Relaxed structures from a DFT study of Cd on Si's site in SiC (P63mc)

They can include metastable forms and reference structures, such as a clean host or a free molecule. Learned potentials proposed many of the starting structures, and made any amorphous part.

A periodic cell (C80CdSi79, charge -1, net moment 1 μB), relaxed in HSE06:
160
Lattice="-6.1558 10.6622 0 7.6948 -2.6655 -10.0772 -12.3116 -5.3311 0" pbc="T T T"
Si -4.617 -2.67 -10.074
Si 4.618 -2.673 -10.071
Si -9.229 0.009 -10.076
Si -6.15 -0.001 -10.075
Si -3.071 -0.008 -10.076
Si 3.075 0 -10.073
Si 6.154 -0.006 -10.073
Si -10.762 2.666 -10.075
Si 1.528 2.671 -10.069
Si 4.611 2.668 -10.072
C -1.562 2.425 -8.288
C -3.322 5.466 -8.296
C 0.202 5.47 -8.286
C -6.159 -5.333 -8.185
C -3.077 -5.318 -8.189
C -7.698 -2.666 -8.184
C -4.626 -2.682 -8.185
C -1.537 -2.67 -8.189
C 1.529 -2.654 -8.192
C 4.622 -2.664 -8.185
C -9.193 0.007 -8.188
C -6.144 -0.004 -8.187
C -3.099 -0.045 -8.188
C 0.012 -0.028 -8.193
C 3.077 0.001 -8.185
C -10.743 2.71 -8.187
C -7.688 2.668 -8.191
C -4.615 2.657 -8.19
C 1.528 2.671 -8.184
C -6.185 5.331 -8.194
Si -4.609 -6.203 -7.558
Si -6.163 -3.561 -7.558
Si -3.077 -3.552 -7.559
Si -0.002 -3.556 -7.558
Si -7.681 -0.886 -7.559
Si -4.62 -0.91 -7.559
Si -1.54 -0.894 -7.562
Si 1.538 -0.888 -7.558
Si 4.616 -0.89 -7.557
Si -3.074 1.736 -7.57
Si -9.227 1.783 -7.561
Si -6.151 1.773 -7.562
Si -0.018 1.755 -7.573
Si 3.066 1.783 -7.559
Si -7.708 4.442 -7.559
Si 1.557 4.472 -7.573
Si 0.039 7.125 -7.571
Si -4.654 4.428 -7.548
Cd -1.501 4.424 -7.538
Si -3.081 7.137 -7.546
C -7.697 -6.22 -5.662
C -9.24 -3.553 -5.665
C -6.159 -3.556 -5.663
C -3.077 -3.554 -5.664
C -10.779 -0.88 -5.666
C -7.694 -0.888 -5.663
C -4.617 -0.894 -5.663
C -1.539 -0.89 -5.666
C 1.537 -0.888 -5.663
C -12.308 1.777 -5.667
C -9.231 1.779 -5.665
C -6.153 1.776 -5.668
C -3.077 1.772 -5.664
C -0.012 1.782 -5.668
C -10.772 4.446 -5.663
C -7.696 4.443 -5.664
C -4.618 4.444 -5.657
C -6.155 7.106 -5.664
C -3.078 7.104 -5.657
C -1.553 4.45 -5.402
Si 1.526 2.673 -5.051
Si -6.158 -5.334 -5.041
Si -7.701 -2.666 -5.046
Si -4.618 -2.668 -5.042
Si -1.537 -2.665 -5.041
Si -12.322 0.003 -5.002
Si -9.24 0.001 -5.044
Si -6.154 0 -5.046
Si -3.077 0.001 -5.041
Si -0.004 0.01 -5.046
Si 3.075 0.001 -5.042
Si -10.776 2.662 -5.045
Si -7.691 2.663 -5.046
Si -4.61 2.663 -5.042
Si -1.548 2.673 -5
Si -9.233 5.331 -5.04
Si -6.155 5.33 -5.036
Si -3.078 5.329 -4.989
Si -4.614 7.995 -5.04
Si -1.534 7.99 -5.043
C -9.234 -5.331 -3.153
C -10.776 -2.662 -3.155
C -7.7 -2.668 -3.159
C -4.618 -2.669 -3.154
C -9.231 0.002 -3.152
C -6.152 0.002 -3.159
C 0 0.006 -3.159
C -10.773 2.662 -3.158
C -7.687 2.662 -3.162
C -12.313 5.327 -3.154
C -9.233 5.328 -3.155
C -7.69 7.997 -3.154
C -4.613 7.996 -3.156
C -12.293 0.011 -3.11
C -3.077 -0.004 -3.15
C -1.542 2.642 -3.108
C -13.848 2.662 -3.15
C -4.615 2.665 -3.149
C -6.159 5.332 -3.147
C -3.104 5.345 -3.102
Si -10.773 -4.439 -2.524
Si -7.695 -4.444 -2.523
Si -12.315 -1.777 -2.511
Si -9.238 -1.776 -2.526
Si -6.162 -1.775 -2.54
Si -3.075 -1.778 -2.522
Si -13.852 0.886 -2.507
Si -10.765 0.89 -2.504
Si -7.692 0.887 -2.525
Si -4.613 0.888 -2.52
Si -1.538 0.878 -2.502
Si -12.308 3.549 -2.521
Si -9.232 3.54 -2.537
Si -15.387 3.553 -2.522
Si -6.155 3.555 -2.519
Si -3.078 3.555 -2.506
Si -10.773 6.213 -2.524
Si -7.696 6.22 -2.515
Si -4.628 6.227 -2.496
Si -6.143 8.894 -2.535
C -6.173 -1.769 -0.656
C -9.232 3.524 -0.667
C -6.128 8.902 -0.665
C -10.767 -4.437 -0.629
C -12.313 -1.782 -0.616
C -9.236 -1.777 -0.63
C -13.851 0.888 -0.613
C -10.768 0.883 -0.615
C -7.692 0.884 -0.631
C -4.615 0.887 -0.624
C -1.538 0.878 -0.611
C -15.38 3.555 -0.627
C -12.306 3.55 -0.625
C -6.156 3.555 -0.624
C -3.081 3.553 -0.612
C -13.847 6.219 -0.628
C -10.772 6.211 -0.635
C -7.698 6.221 -0.626
C -4.626 6.226 -0.607
C -9.229 8.884 -0.631
Si -10.772 -2.664 0
Si -7.699 -2.666 -0.008
Si -9.23 -0.001 0
Si -6.155 -0.001 -0.006
Si -7.697 2.661 -0.006
Si -15.386 5.332 -0.004
Si -12.307 5.329 -0.001
Si -9.233 5.294 -0.015
Si -10.781 7.997 -0.05
Si -7.661 8.015 -0.012

A periodic cell (C80CdSi79, charge -2), relaxed in HSE06:
160
Lattice="-6.1558 10.6622 0 7.6948 -2.6655 -10.0772 -12.3116 -5.3311 0" pbc="T T T"
Si -4.608 2.671 -10.046
Si -1.548 2.673 -10.044
Si -3.077 5.32 -10.045
C -6.157 -5.329 -8.192
C -3.075 -5.331 -8.193
C -7.694 -2.667 -8.19
C -4.615 -2.661 -8.193
C -1.538 -2.664 -8.192
C 1.54 -2.663 -8.188
C 4.615 -2.667 -8.196
C -9.235 0 -8.189
C -6.165 0.001 -8.199
C -3.073 0.008 -8.202
C 0.002 0.002 -8.187
C 3.072 0.003 -8.199
C -10.775 2.666 -8.19
C -7.699 2.659 -8.199
C -4.641 2.652 -8.15
C 1.543 2.664 -8.186
C -6.148 5.332 -8.202
C -0.001 5.332 -8.19
C -1.513 2.655 -8.146
C -3.076 5.358 -8.148
Si -4.616 -6.218 -7.552
Si -6.152 -3.552 -7.551
Si -3.077 -3.553 -7.553
Si 0.001 -3.556 -7.561
Si -7.694 -0.889 -7.558
Si -4.616 -0.872 -7.575
Si -1.542 -0.885 -7.561
Si 1.535 -0.889 -7.559
Si 4.607 -0.893 -7.572
Si -9.236 1.779 -7.558
Si -3.076 1.783 -7.553
Si 3.08 1.776 -7.557
Si -7.681 4.436 -7.575
Si -4.613 4.441 -7.553
Si 1.537 4.443 -7.558
Si -0.003 7.109 -7.559
Si -6.165 1.772 -7.544
Si 0.008 1.774 -7.538
Si -1.539 4.444 -7.55
Si -3.079 7.116 -7.541
C -7.72 -6.232 -5.703
C -9.232 -3.556 -5.663
C -6.154 -3.553 -5.666
C -3.078 -3.553 -5.668
C -10.771 -0.888 -5.662
C -7.695 -0.889 -5.664
C -4.616 -0.86 -5.705
C -1.542 -0.886 -5.665
C 1.53 -0.89 -5.665
C -12.314 1.78 -5.663
C -9.235 1.778 -5.664
C -6.163 1.773 -5.656
C -3.072 1.784 -5.658
C -10.773 4.445 -5.666
C -7.671 4.43 -5.705
C -4.611 4.443 -5.659
C -1.532 4.447 -5.654
C -6.157 7.107 -5.666
C -3.083 7.113 -5.651
C 0.01 1.774 -5.646
Si -6.183 -5.345 -5.038
Si -10.766 -2.667 -5.033
Si -7.686 -2.67 -5.033
Si -1.547 -2.669 -5.036
Si -4.615 -2.633 -5.039
Si -12.308 0.006 -5.035
Si -9.23 0.003 -5.037
Si -6.153 0.001 -5.035
Si -3.082 0.007 -5.038
Si -0.005 -0.003 -5.033
Si 3.072 -0.006 -5.04
Si -10.773 2.677 -5.033
Si -7.692 2.669 -5.035
Si -4.619 2.665 -5.04
Si -1.534 2.669 -5.035
Si -9.205 5.318 -5.039
Si -6.153 5.326 -5.039
Si -3.076 5.332 -5.036
Si -4.623 7.996 -5.035
Si -1.546 8 -5.035
C -9.284 -5.331 -3.152
C -4.613 -2.419 -3.242
C -4.613 2.666 -3.15
C -12.531 5.206 -3.241
C -9.018 5.214 -3.242
C -6.109 5.333 -3.15
C -7.697 7.997 -3.151
C -10.771 -2.663 -3.146
C -7.693 -2.668 -3.149
C -12.303 0.004 -3.148
C -9.234 0 -3.149
C -6.174 0.025 -3.148
C -3.057 0.041 -3.149
C -0.016 0.001 -3.146
C -13.874 2.625 -3.148
C -7.681 2.64 -3.149
C -10.772 2.672 -3.149
C -1.527 2.681 -3.146
C -3.068 5.319 -3.147
C -4.624 7.995 -3.148
Si -7.714 -4.469 -2.537
Si -10.792 -4.445 -2.521
Si -12.303 -1.767 -2.519
Si -9.224 -1.78 -2.521
Si -6.136 -1.756 -2.536
Si -3.091 -1.751 -2.537
Si -13.853 0.875 -2.521
Si -10.767 0.902 -2.522
Si -7.69 0.892 -2.523
Si -4.619 0.888 -2.527
Si -1.539 0.906 -2.52
Si -15.396 3.552 -2.528
Si -12.343 3.554 -2.536
Si -9.205 3.563 -2.537
Si -6.155 3.555 -2.527
Si -3.077 3.551 -2.521
Cd -10.776 6.219 -2.515
Si -7.678 6.197 -2.536
Si -4.6 6.216 -2.522
Si -6.168 8.881 -2.521
C -10.777 -4.442 -0.625
C -12.309 -1.774 -0.625
C -9.231 -1.776 -0.626
C -6.148 -1.775 -0.628
C -13.85 0.886 -0.624
C -10.77 0.892 -0.626
C -7.694 0.89 -0.623
C -4.618 0.89 -0.627
C -1.539 0.893 -0.623
C -15.394 3.553 -0.632
C -12.316 3.558 -0.628
C -9.228 3.562 -0.628
C -6.156 3.556 -0.628
C -3.078 3.554 -0.625
C -13.852 6.214 -0.629
C -7.694 6.217 -0.625
C -4.613 6.219 -0.623
C -9.237 8.886 -0.629
C -6.158 8.885 -0.624
C -10.772 6.22 -0.357
Si -13.849 -2.664 0
Si -10.769 -2.664 -0.002
Si -7.682 -2.67 -0.017
Si -12.308 0.004 -0.001
Si -9.232 0.002 -0.004
Si -6.155 -0.006 -0.005
Si -3.081 -0.008 -0.008
Si -0.002 0 -0.001
Si -13.849 2.672 -0.01
Si -10.77 2.681 -0.017
Si -7.7 2.672 -0.005
Si -4.622 2.666 -0.008
Si -15.385 5.33 -0.01
Si -6.162 5.333 -0.004
Si -3.076 5.331 0
Si -7.704 7.992 -0.011
Si -4.618 7.998 -0.004
